Relaxed structures from a DFT study of these cases:
- W on Ga's site with added F near the interface of amorphous SiO2 on amorphous InGaZnO4 (model 2)
- W on Ga's site near the interface of amorphous SiO2 on amorphous InGaZnO4 (model 2)

They can include metastable forms and reference structures, such as a clean host or a free molecule. Learned potentials proposed many of the starting structures, and made any amorphous part.

A periodic cell (FGa19In20O150Si35WZn20, charge +2), relaxed in r2SCAN:
246
Lattice="11 0 0 0 11 0 0 0 26.7144" pbc="T T T"
In 10.987 9.05 0.027
In 8.401 5.843 0.087
O 3.492 9.083 0.081
Zn 9.027 1.198 0.23
O 7.004 1.497 0.204
Zn 10.743 3.551 0.591
O 7.244 4 0.574
O 6.66 6.934 0.723
Zn 5.878 0.191 0.925
O 6.772 9.504 0.899
O 9.731 10.568 0.974
Ga 2.544 10.516 1.067
Zn 2.669 7.581 1.2
O 9.729 7.829 1.264
Zn 2.374 2.566 1.68
O 3.95 6.27 1.702
O 4.221 0.065 1.772
O 9.598 2.449 1.843
O 1.466 9.175 1.815
O 1.052 4.101 1.983
O 1.607 0.862 2.113
O 9.1 5.371 2.093
In 8.49 9.262 2.227
Zn 10.73 6.598 2.312
Zn 10.571 0.725 2.419
In 7.921 3.486 2.581
In 5.717 6.702 2.588
O 3.501 3.31 2.997
O 1.481 6.841 2.975
In 2.836 5.25 3.166
O 6.647 2.048 3.378
O 7.469 7.693 3.435
Ga 4.581 10.295 3.439
O 8.987 10.833 3.542
O 6.781 5.117 3.641
Ga 1.677 8.599 3.635
In 0.063 3.594 3.727
O 3.584 8.775 3.716
Ga 8.508 6.045 3.815
O 6.378 10.244 3.767
Zn 4.853 2.416 3.981
Zn 1.946 0.786 4.117
O 0.26 1.669 4.322
Ga 7.423 0.696 4.389
O 9.192 4.12 4.415
O 4.451 6.27 4.449
O 10.052 6.829 4.426
O 3.846 0.654 4.479
O 0.947 10.027 4.615
O 1.571 4.636 5.05
Zn 10.144 0.16 5.15
Zn 6.903 8.727 5.085
Ga 5.783 5.176 5.316
Ga 3.761 7.728 5.486
O 8.649 1.375 5.648
O 4.652 3.65 5.572
O 1.848 7.818 5.553
In 0.289 6.363 6.021
O 5.057 9.048 5.988
Ga 2.84 3.665 6.071
O 6.71 6.774 6.12
O 8.272 9.627 6.132
O 6.17 1.001 6.282
In 9.072 3.279 6.4
O 7.092 4.273 6.422
In 4.303 0.096 6.486
O 2.557 1.85 6.546
Ga 1.117 9.513 6.457
O 0.038 0.023 6.945
O 4.054 6.739 7.123
Zn 6.172 2.742 7.209
O 9.605 5.343 7.162
Zn 7.864 0.413 7.271
Ga 7.796 5.838 7.315
O 2.708 9.912 7.301
Ga 0.922 1.529 7.446
O 10.926 3.054 7.396
O 10.857 8.381 7.413
Zn 5.662 7.814 7.482
Ga 9.05 8.867 7.568
O 2.973 4.184 7.819
O 1.12 6.218 8.017
O 8.086 2.296 8.155
Ga 2.981 5.967 8.372
O 8.215 7.438 8.393
O 4.444 0.612 8.62
Zn 3.396 2.416 8.583
Zn 0.073 4.584 8.568
O 8.39 10.15 8.81
O 5.439 3.087 9.004
O 7.282 5.236 9.079
Ga 0.665 7.798 9.143
O 5.441 8.683 9.122
O 1.651 1.581 9.179
In 3.582 9.687 9.174
O 2.638 7.676 9.59
Ga 8.666 2.72 9.822
Ga 8.774 6.188 9.838
Ga 5.763 4.658 9.925
O 1.612 4.63 10.002
O 0.573 9.542 9.975
Zn 9.886 10.519 10.006
O 4.044 5.524 10.078
O 9.606 4.357 10.249
O 10.375 7.075 10.234
In 5.489 1.339 10.279
O 9.947 1.471 10.283
In 7.107 8.963 10.287
Ga 0.698 1.736 10.68
O 3.668 2.706 10.736
O 7.385 2.188 11.114
Ga 3.704 7.143 11.148
O 3.471 10.474 11.093
O 7.91 7.123 11.209
W 2.692 4.108 11.28
O 6.164 10.652 11.318
O 8.8 9.732 11.548
O 6.029 4.771 11.728
In 1.587 9.845 11.77
O 5.292 7.846 11.897
O 1.189 3.223 11.97
Zn 10.402 4.601 12.068
O 0.76 0.703 12.17
In 9.662 7.924 12.288
In 7.761 0.425 12.437
O 2.815 5.592 12.416
O 2.695 8.117 12.383
Zn 6.827 3.381 12.752
In 6.711 6.438 12.826
In 4.442 9.65 12.791
O 10.746 6.254 12.882
F 3.949 3.516 13.046
Zn 1.377 7.028 13.391
O 0.349 8.962 13.449
O 6.378 1.737 13.576
O 10.154 3.421 13.714
O 7.98 4.763 13.653
O 9.216 0.7 13.831
In 0.593 1.929 13.812
O 8.187 7.618 13.876
O 2.544 10.37 13.855
O 5.697 10.384 14.221
In 3.51 5.038 14.383
O 5.277 6.255 14.441
Si 1.239 9.799 14.574
Si 9.036 4.1 14.71
Si 5.728 0.885 14.813
O 2.088 2.994 14.795
O 0.289 0.06 15.092
O 4.264 1.451 15.236
O 2.194 6.453 15.177
Si 9.61 10.97 15.2
Si 8.196 8.114 15.42
O 8.998 9.514 15.407
O 8.15 3.031 15.535
Si 3.193 2.462 15.847
O 9.813 4.97 15.847
Si 5.34 7.212 15.786
O 4.05 8.188 15.767
O 6.633 8.138 15.865
O 1.48 8.874 15.867
O 6.666 1.001 16.143
O 4.026 3.917 16.162
Si 2.549 7.711 16.187
O 9.282 0.857 16.489
O 8.902 7.225 16.547
Si 7.992 1.82 16.591
O 5.192 6.141 16.996
O 2.497 1.931 17.158
Si 9.386 5.824 17.172
Si 4.731 4.676 17.484
O 2.534 7.415 17.749
O 5.952 3.79 17.967
O 8.217 5.049 17.977
O 8.029 2.373 18.099
O 10.553 6.145 18.235
O 0.487 0.716 18.331
Si 1.763 1.712 18.571
Si 7.444 3.783 18.618
O 3.625 4.751 18.625
O 1.263 3.116 19.19
Si 2.559 7.833 19.323
O 9.812 9.677 19.315
O 2.862 1.001 19.524
O 3.017 9.356 19.563
Si 10.749 10.991 19.588
Si 10.834 6.494 19.808
O 1.097 7.493 19.89
O 3.608 6.907 20.104
O 7.44 3.822 20.22
Si 3.773 5.313 20.159
O 9.834 1.076 20.38
Si 2.567 10.669 20.409
O 9.649 7.348 20.523
Si 1.204 3.872 20.63
O 0.11 5.072 20.552
O 0.971 10.566 20.58
O 5.245 5.082 20.695
Si 9.246 8.913 20.679
O 2.635 4.548 20.992
O 7.655 8.986 21.019
Si 6.491 4.38 21.419
O 0.938 2.727 21.737
Si 9.335 0.54 21.834
O 3.245 10.847 21.842
O 7.714 0.492 21.91
O 9.804 9.935 21.873
Si 7.166 9.977 22.239
O 5.889 3.158 22.282
O 7.259 5.466 22.299
O 5.572 9.859 22.284
O 9.984 1.472 22.977
Si 4.357 10.654 22.982
Si 0.416 2.217 23.172
O 9.575 4.993 23.394
O 8.773 7.405 23.372
Si 8.215 5.882 23.536
O 4.943 1.047 23.558
Si 5.338 2.601 23.674
O 7.766 9.717 23.731
O 1.353 1.199 24.035
O 3.97 3.348 24.198
O 0.441 3.475 24.171
O 3.727 9.834 24.217
O 0.921 5.996 24.277
Si 8.827 8.671 24.382
Si 10.749 4.888 24.472
O 6.488 2.867 24.797
O 3.221 7.299 24.818
O 10.266 9.189 24.823
O 7.528 5.648 24.95
Si 3.956 8.666 25.303
Si 2.035 6.353 25.395
O 5.557 8.416 25.413
Si 1.187 1.269 25.655
Si 3.465 3.517 25.721
O 8.133 8.187 25.801
O 2.721 4.934 25.927
O 10.212 4.911 26.029
O 10.781 1.863 26.205
O 2.389 2.339 26.252
O 1.486 10.803 26.263
Si 6.377 2.954 26.412
Si 6.694 8.281 26.527
O 1.287 7.146 26.597
O 4.759 3.194 26.697

A periodic cell (FGa19In20O150Si35WZn20, charge +1, net moment 1 μB), relaxed in r2SCAN:
246
Lattice="11 0 0 0 11 0 0 0 26.7144" pbc="T T T"
In 10.987 9.016 0.046
In 8.412 5.822 0.118
O 3.493 9.038 0.092
Zn 9.033 1.158 0.242
O 7.003 1.471 0.174
Zn 10.735 3.517 0.611
O 7.244 3.972 0.574
O 6.666 6.914 0.736
Zn 5.891 0.181 0.937
O 6.773 9.484 0.9
O 9.74 10.53 0.992
Ga 2.546 10.485 1.079
Zn 2.67 7.534 1.203
O 9.718 7.785 1.272
Zn 2.364 2.522 1.71
O 3.955 6.226 1.712
O 4.234 0.013 1.767
O 9.576 2.404 1.826
O 1.466 9.136 1.81
O 1.041 4.048 2.01
O 1.628 0.816 2.14
O 9.1 5.323 2.112
In 8.474 9.226 2.244
Zn 10.575 0.695 2.444
Zn 10.708 6.572 2.362
In 7.912 3.433 2.591
In 5.721 6.654 2.602
O 3.513 3.282 2.998
O 1.486 6.804 2.957
In 2.832 5.213 3.182
O 6.636 1.986 3.373
O 7.481 7.632 3.443
Ga 4.593 10.227 3.428
O 8.957 10.797 3.545
O 6.772 5.063 3.648
Ga 1.69 8.55 3.63
O 3.591 8.709 3.715
In 0.058 3.555 3.767
Ga 8.509 5.981 3.845
O 6.387 10.172 3.764
Zn 4.846 2.365 3.987
Zn 1.947 0.768 4.197
O 0.209 1.598 4.28
Ga 7.387 0.651 4.438
O 9.17 4.059 4.423
O 3.878 0.591 4.459
O 4.449 6.213 4.461
O 10.069 6.75 4.453
O 0.967 9.962 4.61
Zn 10.1 0.057 5.143
O 1.559 4.6 5.06
Zn 6.924 8.67 5.104
Ga 5.778 5.124 5.332
Ga 3.767 7.667 5.506
O 4.639 3.593 5.591
O 1.854 7.728 5.569
O 8.657 1.331 5.669
O 5.066 8.98 5.986
Ga 2.818 3.59 6.069
In 0.287 6.301 6.102
O 6.717 6.74 6.12
O 8.326 9.563 6.114
O 6.201 0.929 6.229
O 2.456 1.769 6.331
In 9.064 3.232 6.43
O 7.081 4.235 6.426
Ga 1.125 9.434 6.447
In 4.321 0.036 6.466
O 0.001 10.917 6.904
O 4.08 6.65 7.139
Zn 6.152 2.67 7.195
O 9.624 5.284 7.151
Zn 7.89 0.399 7.302
Ga 7.828 5.817 7.299
O 2.724 9.841 7.253
Ga 0.91 1.431 7.351
O 10.918 2.966 7.403
O 10.903 8.301 7.447
Zn 5.669 7.776 7.506
Ga 9.096 8.84 7.576
O 2.876 4.093 7.826
O 8.034 2.305 8.17
O 1.121 6.122 8.172
Ga 2.985 5.894 8.381
O 8.259 7.404 8.383
O 4.443 0.595 8.549
Zn 0.129 4.46 8.649
Zn 3.292 2.383 8.7
O 8.43 10.14 8.788
O 5.34 3.027 8.945
O 1.658 1.271 9.045
O 7.239 5.258 9.032
O 5.469 8.739 9.093
Ga 0.693 7.805 9.226
In 3.563 9.696 9.155
O 2.655 7.703 9.579
Ga 5.656 4.66 9.66
Ga 8.538 2.791 9.867
Ga 8.758 6.202 9.877
O 4.02 5.48 10.021
O 0.584 9.574 10.024
Zn 9.923 10.599 9.982
O 9.879 1.553 10.248
O 1.268 3.789 10.179
O 9.497 4.428 10.291
O 10.365 7.112 10.275
In 7.116 9.019 10.297
In 5.31 1.274 10.361
Ga 0.664 2.006 10.393
O 3.606 2.586 10.822
O 3.58 10.642 11.026
O 7.203 2.268 11.103
Ga 3.65 7.172 11.171
O 7.91 7.188 11.234
O 6.197 10.65 11.38
W 2.747 4.046 11.519
F 6.216 4.908 11.457
O 8.817 9.832 11.519
In 1.624 10.2 11.737
O 5.286 7.841 11.862
O 0.901 1.145 12.005
Zn 10.535 4.735 12.069
O 2.8 5.865 12.273
In 9.7 8.063 12.281
O 2.715 8.387 12.307
In 7.816 0.598 12.358
O 1.33 3.798 12.636
In 4.458 9.7 12.745
O 10.744 6.413 12.929
In 6.729 6.607 12.891
Zn 6.228 3.442 12.964
O 4.279 3.882 12.95
Zn 1.435 7.179 13.261
O 0.348 9.187 13.366
O 6.37 1.655 13.608
O 9.892 3.517 13.624
O 7.605 4.795 13.683
O 9.276 0.779 13.774
In 0.504 2.14 13.781
O 2.523 10.589 13.785
O 8.219 7.737 13.923
In 3.535 5.18 14.322
O 5.569 10.33 14.32
O 5.284 6.472 14.457
Si 1.247 9.964 14.516
Si 8.787 4.16 14.639
Si 5.701 0.835 14.861
O 2.022 2.951 14.93
O 0.305 0.201 15.091
O 2.236 6.601 15.1
Si 9.639 0.094 15.177
O 4.305 1.542 15.283
O 9.008 9.652 15.442
O 7.954 3.084 15.516
Si 8.225 8.24 15.467
O 9.585 5.049 15.758
Si 5.355 7.353 15.841
O 1.512 9.012 15.787
Si 3.204 2.521 15.895
O 4.07 8.331 15.868
O 6.676 8.24 15.96
Si 2.549 7.832 16.146
O 6.679 0.932 16.174
O 3.985 4.025 16.152
O 9.303 1.026 16.437
Si 7.936 1.871 16.578
O 8.958 7.356 16.59
O 5.184 6.229 17.009
Si 9.314 5.883 17.134
O 2.657 1.982 17.283
Si 4.69 4.763 17.466
O 2.442 7.481 17.7
O 5.893 3.851 17.96
O 8.133 5.147 17.968
O 7.984 2.448 18.081
O 10.519 6.088 18.197
O 0.537 0.754 18.348
Si 1.812 1.755 18.619
Si 7.386 3.856 18.595
O 3.601 4.827 18.629
O 1.265 3.153 19.214
Si 2.503 7.873 19.274
O 9.819 9.716 19.289
O 2.947 9.401 19.524
Si 10.758 0.029 19.579
O 2.858 1.049 19.637
Si 10.794 6.489 19.759
O 1.053 7.493 19.852
O 3.574 6.979 20.069
O 7.384 3.884 20.201
Si 3.743 5.386 20.157
O 9.821 1.098 20.37
Si 2.54 10.679 20.44
O 9.609 7.364 20.456
Si 1.188 3.915 20.644
O 0.067 5.091 20.551
Si 9.237 8.934 20.636
O 0.943 10.597 20.611
O 5.203 5.161 20.738
O 2.603 4.63 21
O 7.647 9.01 20.99
Si 6.452 4.42 21.418
Si 9.335 0.545 21.824
O 0.942 2.768 21.758
O 9.791 9.937 21.849
O 7.715 0.501 21.921
O 3.224 10.769 21.876
Si 7.175 9.978 22.235
O 5.854 3.181 22.266
O 7.246 5.467 22.324
O 5.582 9.852 22.296
O 9.999 1.463 22.97
Si 4.362 10.635 22.996
Si 0.425 2.215 23.179
O 9.566 4.968 23.413
O 8.782 7.387 23.38
O 4.934 1.049 23.529
Si 8.214 5.869 23.555
Si 5.324 2.604 23.66
O 7.782 9.702 23.722
O 1.362 1.19 24.035
O 3.956 3.337 24.199
O 0.436 3.455 24.198
O 0.915 5.975 24.277
O 3.757 9.832 24.252
Si 8.834 8.656 24.387
Si 10.743 4.868 24.491
O 6.48 2.864 24.78
O 3.216 7.285 24.802
O 10.274 9.169 24.833
O 7.537 5.642 24.974
Si 3.962 8.638 25.315
Si 2.034 6.336 25.387
O 5.56 8.371 25.419
Si 1.194 1.247 25.66
Si 3.461 3.5 25.727
O 8.135 8.181 25.803
O 2.724 4.922 25.927
O 10.216 4.891 26.048
O 10.785 1.83 26.208
O 2.388 2.324 26.259
O 1.503 10.782 26.264
Si 6.38 2.935 26.4
Si 6.699 8.256 26.535
O 1.289 7.127 26.589
O 4.762 3.174 26.689

A periodic cell (FGa19In20O150Si35WZn20), relaxed in r2SCAN:
246
Lattice="11 0 0 0 11 0 0 0 26.7144" pbc="T T T"
In 10.972 9.02 0.037
In 8.395 5.843 0.115
O 3.461 9.058 0.062
Zn 9.009 1.155 0.23
O 6.983 1.473 0.163
Zn 10.7 3.518 0.607
O 7.221 3.985 0.558
O 6.638 6.935 0.713
O 6.765 9.509 0.893
Zn 5.89 0.213 1.01
O 9.722 10.528 0.974
Ga 2.523 10.495 1.07
Zn 2.645 7.551 1.208
O 9.692 7.774 1.235
Zn 2.329 2.536 1.707
O 3.937 6.243 1.684
O 4.202 0.025 1.771
O 9.533 2.397 1.792
O 1.437 9.148 1.798
O 1.007 4.053 1.99
O 1.589 0.828 2.109
O 9.072 5.327 2.09
In 8.469 9.226 2.242
Zn 10.69 6.569 2.342
Zn 10.534 0.711 2.442
In 7.887 3.441 2.581
In 5.692 6.679 2.593
O 3.533 3.309 2.919
O 1.47 6.815 2.931
In 2.831 5.227 3.173
O 6.605 1.975 3.327
O 7.454 7.65 3.429
Ga 4.552 10.248 3.444
O 8.946 10.806 3.537
O 6.743 5.074 3.63
Ga 1.653 8.563 3.634
O 3.556 8.73 3.689
O 6.353 10.196 3.749
In 0.055 3.595 3.781
Ga 8.475 5.991 3.827
Zn 4.819 2.38 3.966
Zn 1.911 0.759 4.154
O 0.204 1.629 4.267
Ga 7.365 0.662 4.422
O 9.143 4.079 4.398
O 4.424 6.24 4.444
O 10.042 6.776 4.392
O 3.824 0.62 4.464
O 0.913 9.996 4.602
O 1.569 4.612 5.032
Zn 6.877 8.684 5.094
Zn 10.097 0.115 5.154
Ga 5.748 5.133 5.32
O 4.609 3.611 5.539
Ga 3.729 7.684 5.502
O 1.821 7.78 5.522
O 8.628 1.355 5.641
In 0.25 6.346 6.041
O 5.029 9.005 5.97
Ga 2.81 3.617 6.075
O 6.682 6.738 6.107
O 8.269 9.591 6.107
O 6.164 0.959 6.241
In 9.045 3.258 6.409
O 7.045 4.232 6.424
In 4.28 0.065 6.483
O 2.489 1.798 6.468
Ga 1.086 9.486 6.453
O 0.009 10.998 6.936
O 9.572 5.321 7.13
O 4.026 6.688 7.13
Zn 7.86 0.389 7.282
Zn 6.163 2.684 7.251
Ga 7.764 5.808 7.316
O 2.688 9.853 7.273
Ga 0.893 1.507 7.443
O 10.923 3.051 7.359
O 10.838 8.34 7.389
Zn 5.629 7.775 7.49
Ga 9.03 8.832 7.56
O 2.955 4.126 7.817
O 1.107 6.189 8.006
O 8.068 2.275 8.144
Ga 2.961 5.908 8.404
O 8.193 7.407 8.386
O 4.404 0.585 8.589
Zn 3.379 2.387 8.625
Zn 0.071 4.542 8.601
O 8.397 10.126 8.793
O 5.414 3.022 9.032
O 7.268 5.202 9.07
Ga 0.678 7.766 9.145
O 5.439 8.697 9.102
O 1.617 1.563 9.17
In 3.546 9.645 9.165
O 2.642 7.619 9.605
Ga 8.62 2.71 9.827
Ga 8.768 6.158 9.838
Ga 5.758 4.606 9.924
O 0.627 9.529 9.939
O 1.585 4.657 10.011
Zn 9.923 10.49 9.97
O 4.05 5.474 10.076
O 9.587 4.345 10.232
O 10.367 7.072 10.224
In 5.381 1.246 10.349
O 9.901 1.445 10.26
In 7.109 8.939 10.289
Ga 0.643 1.798 10.667
O 3.628 2.641 10.778
O 7.352 2.17 11.121
O 3.519 10.528 11.07
Ga 3.706 7.102 11.183
O 7.926 7.107 11.214
W 2.711 4.102 11.268
O 6.193 10.592 11.385
O 8.849 9.722 11.528
O 6.063 4.763 11.717
In 1.615 9.897 11.756
O 5.308 7.814 11.901
O 1.147 3.232 11.967
Zn 10.49 4.599 12.023
O 0.711 0.71 12.138
In 9.689 7.917 12.273
In 7.844 0.446 12.38
O 2.847 5.651 12.4
O 2.724 8.181 12.379
Zn 6.761 3.346 12.765
In 6.729 6.421 12.825
In 4.492 9.653 12.762
O 10.768 6.25 12.886
F 4.077 3.547 13.075
Zn 1.403 7.054 13.345
O 0.373 8.974 13.465
O 6.413 1.679 13.601
O 10.137 3.424 13.713
O 7.918 4.741 13.714
In 0.604 1.95 13.773
O 2.546 10.433 13.845
O 9.224 0.704 13.862
O 8.211 7.605 13.89
In 3.531 5.076 14.339
O 5.634 10.339 14.308
O 5.3 6.282 14.466
Si 1.262 9.828 14.568
Si 9.021 4.08 14.709
Si 5.737 0.851 14.834
O 2.106 3.009 14.769
O 0.305 0.074 15.116
O 2.216 6.483 15.167
Si 9.634 10.966 15.214
O 4.293 1.479 15.262
Si 8.224 8.108 15.424
O 9.034 9.502 15.427
O 8.169 3.006 15.57
Si 3.208 2.492 15.822
Si 5.371 7.226 15.809
O 4.082 8.2 15.829
O 9.809 4.949 15.853
O 6.671 8.142 15.903
O 1.528 8.918 15.876
O 6.668 0.974 16.178
O 4.027 3.95 16.155
Si 2.567 7.728 16.179
O 9.285 0.822 16.526
Si 7.997 1.789 16.606
O 8.925 7.219 16.566
O 5.231 6.152 17.027
O 2.504 1.972 17.146
Si 9.392 5.807 17.168
Si 4.742 4.686 17.471
O 2.511 7.403 17.744
O 5.95 3.784 17.971
O 8.226 5.039 17.994
O 8.024 2.353 18.119
O 10.562 6.117 18.239
O 0.502 0.723 18.316
Si 1.776 1.724 18.548
Si 7.442 3.771 18.614
O 3.637 4.753 18.622
O 1.266 3.116 19.19
Si 2.552 7.828 19.306
O 9.826 9.675 19.297
O 2.87 1.002 19.503
O 3.011 9.354 19.545
Si 10.758 10.995 19.564
Si 10.838 6.484 19.803
O 1.096 7.49 19.896
Si 3.778 5.317 20.149
O 3.603 6.911 20.1
O 7.43 3.815 20.221
O 9.835 1.074 20.356
Si 2.571 10.672 20.387
O 9.65 7.345 20.511
Si 1.212 3.869 20.63
O 0.117 5.07 20.564
O 0.975 10.576 20.564
O 5.246 5.099 20.702
Si 9.254 8.912 20.658
O 2.643 4.548 20.987
O 7.661 8.987 20.994
Si 6.482 4.371 21.418
O 0.949 2.718 21.731
Si 9.335 0.538 21.809
O 3.254 10.841 21.818
O 7.714 0.489 21.879
O 9.808 9.935 21.851
Si 7.17 9.973 22.218
O 5.861 3.144 22.262
O 7.25 5.442 22.315
O 5.576 9.849 22.264
O 9.978 1.473 22.951
Si 4.358 10.637 22.969
Si 0.415 2.207 23.165
O 9.571 4.989 23.392
O 8.748 7.4 23.36
O 4.945 1.029 23.542
Si 8.21 5.872 23.546
Si 5.323 2.589 23.664
O 7.777 9.722 23.705
O 1.341 1.179 24.02
O 3.948 3.322 24.18
O 0.434 3.465 24.156
O 3.718 9.809 24.188
O 0.915 5.978 24.262
Si 8.816 8.663 24.378
Si 10.741 4.874 24.477
O 6.478 2.869 24.772
O 3.218 7.281 24.79
O 10.262 9.159 24.816
O 7.535 5.646 24.963
Si 3.941 8.651 25.295
Si 2.032 6.338 25.379
O 5.544 8.416 25.403
Si 1.171 1.248 25.648
Si 3.447 3.492 25.71
O 8.106 8.2 25.785
O 2.717 4.918 25.902
O 10.203 4.89 26.025
O 10.759 1.838 26.174
O 2.368 2.322 26.23
O 1.479 10.784 26.247
Si 6.367 2.937 26.395
Si 6.676 8.287 26.529
O 1.282 7.132 26.571
O 4.747 3.167 26.666

A periodic cell (FGa19In20O150Si35WZn20), relaxed in r2SCAN:
246
Lattice="11 0 0 0 11 0 0 0 26.7144" pbc="T T T"
In 10.974 9.009 0.038
O 6.993 1.487 0.149
In 8.416 5.859 0.142
O 3.467 9.041 0.072
Zn 9.022 1.148 0.234
Zn 10.711 3.513 0.606
O 7.224 3.996 0.568
O 6.647 6.941 0.723
O 6.757 9.513 0.891
Zn 5.898 0.228 0.991
O 9.727 10.514 0.976
Ga 2.526 10.488 1.073
Zn 2.65 7.536 1.202
O 9.684 7.752 1.233
Zn 2.337 2.509 1.721
O 3.936 6.219 1.683
O 4.217 0.008 1.755
O 9.544 2.391 1.796
O 1.438 9.136 1.791
O 1.019 4.033 1.997
O 1.609 0.806 2.135
O 9.084 5.307 2.114
In 8.452 9.208 2.235
Zn 10.552 0.685 2.444
Zn 10.676 6.569 2.376
In 7.886 3.419 2.579
In 5.697 6.641 2.592
O 1.468 6.804 2.925
O 3.526 3.285 2.951
In 2.813 5.205 3.159
O 6.611 1.941 3.315
O 7.462 7.611 3.428
Ga 4.571 10.208 3.413
O 8.936 10.78 3.525
O 6.742 5.04 3.635
Ga 1.663 8.546 3.622
O 3.565 8.694 3.684
O 6.367 10.151 3.748
In 0.033 3.555 3.766
Ga 8.478 5.957 3.852
Zn 4.828 2.342 3.969
Zn 1.921 0.772 4.229
O 0.165 1.587 4.248
O 3.866 0.572 4.446
Ga 7.363 0.633 4.424
O 9.131 4.044 4.411
O 4.423 6.196 4.442
O 10.045 6.738 4.431
O 0.935 9.957 4.6
O 1.538 4.599 5.025
Zn 10.076 0.028 5.136
Zn 6.907 8.64 5.093
Ga 5.748 5.094 5.324
Ga 3.739 7.645 5.488
O 1.829 7.722 5.54
O 8.639 1.306 5.648
O 4.611 3.568 5.553
Ga 2.791 3.57 6.017
O 5.053 8.945 5.958
In 0.261 6.294 6.087
O 6.691 6.7 6.11
O 8.322 9.533 6.082
O 6.189 0.927 6.216
O 2.39 1.755 6.249
In 9.03 3.208 6.413
O 7.039 4.197 6.434
Ga 1.102 9.425 6.443
In 4.333 10.991 6.445
O 10.986 10.91 6.906
O 9.58 5.266 7.146
O 4.039 6.634 7.121
O 2.712 9.825 7.228
Zn 7.868 0.369 7.284
Ga 0.891 1.432 7.337
Zn 6.135 2.653 7.27
Ga 7.766 5.771 7.326
O 10.886 2.958 7.401
O 10.883 8.273 7.429
Zn 5.637 7.739 7.495
Ga 9.068 8.8 7.555
O 2.889 4.051 7.774
O 8.012 2.272 8.156
O 1.102 6.089 8.155
Ga 2.964 5.841 8.351
O 8.217 7.377 8.375
O 4.444 0.583 8.524
Zn 3.356 2.358 8.624
Zn 0.003 4.489 8.615
O 8.406 10.107 8.761
O 1.714 1.296 9.007
O 5.332 3.019 9.047
O 7.221 5.211 9.076
O 5.438 8.725 9.065
In 3.533 9.677 9.141
Ga 0.686 7.775 9.216
O 2.641 7.675 9.591
Ga 8.59 2.733 9.833
Ga 5.689 4.621 9.903
Ga 8.738 6.171 9.868
Zn 9.913 10.551 9.941
O 3.884 5.395 10.034
O 0.592 9.553 9.99
O 9.948 1.504 10.123
O 1.339 3.821 10.077
O 9.539 4.383 10.277
O 10.354 7.076 10.264
In 7.097 8.97 10.263
In 5.309 1.239 10.361
Ga 0.696 1.975 10.355
O 3.588 2.598 10.945
O 3.55 10.627 11.02
O 7.33 2.188 11.117
Ga 3.636 7.16 11.183
O 7.895 7.159 11.214
W 2.692 4.091 11.361
O 6.17 10.6 11.371
O 8.822 9.792 11.491
O 6.017 4.822 11.682
In 1.599 10.157 11.728
O 5.259 7.847 11.857
O 0.904 1.13 11.981
Zn 10.487 4.696 12.109
O 2.897 5.792 12.343
In 9.658 8.012 12.267
O 2.683 8.348 12.334
In 7.779 0.475 12.385
O 1.344 3.799 12.551
Zn 6.707 3.403 12.741
In 4.464 9.693 12.725
In 6.674 6.479 12.822
O 10.739 6.384 12.938
F 4.095 3.682 13.123
Zn 1.394 7.198 13.287
O 0.337 9.164 13.397
O 6.369 1.732 13.584
O 10.02 3.433 13.705
O 7.846 4.808 13.716
O 9.164 0.715 13.831
In 0.648 2.122 13.769
O 2.493 10.617 13.781
O 8.164 7.703 13.874
O 5.582 10.397 14.278
In 3.426 5.166 14.363
O 5.245 6.37 14.468
Si 1.231 9.976 14.521
Si 8.938 4.124 14.711
Si 5.702 0.902 14.821
O 2.089 3.104 14.92
O 0.277 0.216 15.08
O 2.159 6.617 15.145
Si 9.609 0.039 15.197
O 4.28 1.555 15.267
Si 8.205 8.18 15.419
O 9.057 9.555 15.454
O 8.064 3.079 15.586
O 9.764 4.979 15.842
Si 5.346 7.318 15.803
O 4.062 8.301 15.821
O 1.525 9.062 15.819
Si 3.239 2.574 15.897
O 6.65 8.233 15.898
O 6.644 0.99 16.161
O 4.051 4.043 16.171
Si 2.537 7.856 16.155
O 9.26 0.911 16.5
O 8.883 7.252 16.545
Si 7.947 1.84 16.605
O 5.217 6.261 17.04
O 2.616 2.021 17.246
Si 9.375 5.852 17.156
Si 4.743 4.79 17.484
O 2.466 7.526 17.719
O 5.942 3.883 17.99
O 8.243 5.076 18.02
O 7.97 2.388 18.124
O 10.559 6.182 18.211
O 0.533 0.789 18.337
Si 1.806 1.79 18.601
Si 7.431 3.821 18.628
O 3.63 4.838 18.629
O 1.269 3.186 19.209
Si 2.535 7.905 19.293
O 9.831 9.74 19.286
O 2.985 9.43 19.549
Si 10.761 0.059 19.569
O 2.866 1.081 19.602
Si 10.825 6.539 19.78
O 1.09 7.535 19.891
O 3.606 6.996 20.073
O 7.408 3.861 20.235
Si 3.766 5.401 20.156
O 9.824 1.129 20.358
Si 2.555 10.723 20.431
O 9.636 7.402 20.482
Si 1.2 3.944 20.644
O 0.087 5.127 20.553
Si 9.248 8.969 20.638
O 0.957 10.634 20.594
O 5.225 5.166 20.732
O 2.619 4.65 20.996
O 7.655 9.041 20.978
Si 6.457 4.411 21.431
O 0.947 2.792 21.749
Si 9.33 0.582 21.811
O 9.798 9.979 21.843
O 7.71 0.531 21.897
O 3.235 10.843 21.867
Si 7.172 10.009 22.22
O 5.831 3.174 22.259
O 7.233 5.459 22.348
O 5.579 9.879 22.274
O 9.986 1.507 22.953
Si 4.362 10.655 22.994
Si 0.422 2.239 23.171
O 9.564 4.995 23.409
O 8.748 7.412 23.366
O 4.949 1.05 23.559
Si 8.207 5.886 23.567
Si 5.316 2.614 23.667
O 7.783 9.739 23.702
O 1.349 1.201 24.018
O 3.939 3.339 24.188
O 0.435 3.478 24.186
O 3.735 9.826 24.219
O 0.91 5.99 24.259
Si 8.818 8.678 24.379
Si 10.738 4.887 24.491
O 6.476 2.902 24.769
O 3.215 7.287 24.78
O 10.267 9.168 24.816
O 7.548 5.668 24.992
Si 3.946 8.646 25.302
Si 2.03 6.345 25.373
O 5.546 8.398 25.403
Si 1.181 1.252 25.647
Si 3.445 3.502 25.721
O 8.11 8.225 25.789
O 2.712 4.928 25.908
O 10.212 4.902 26.043
O 10.767 1.833 26.18
O 2.372 2.328 26.24
O 1.493 10.788 26.245
Si 6.372 2.956 26.393
Si 6.677 8.287 26.53
O 1.282 7.138 26.566
O 4.751 3.179 26.672
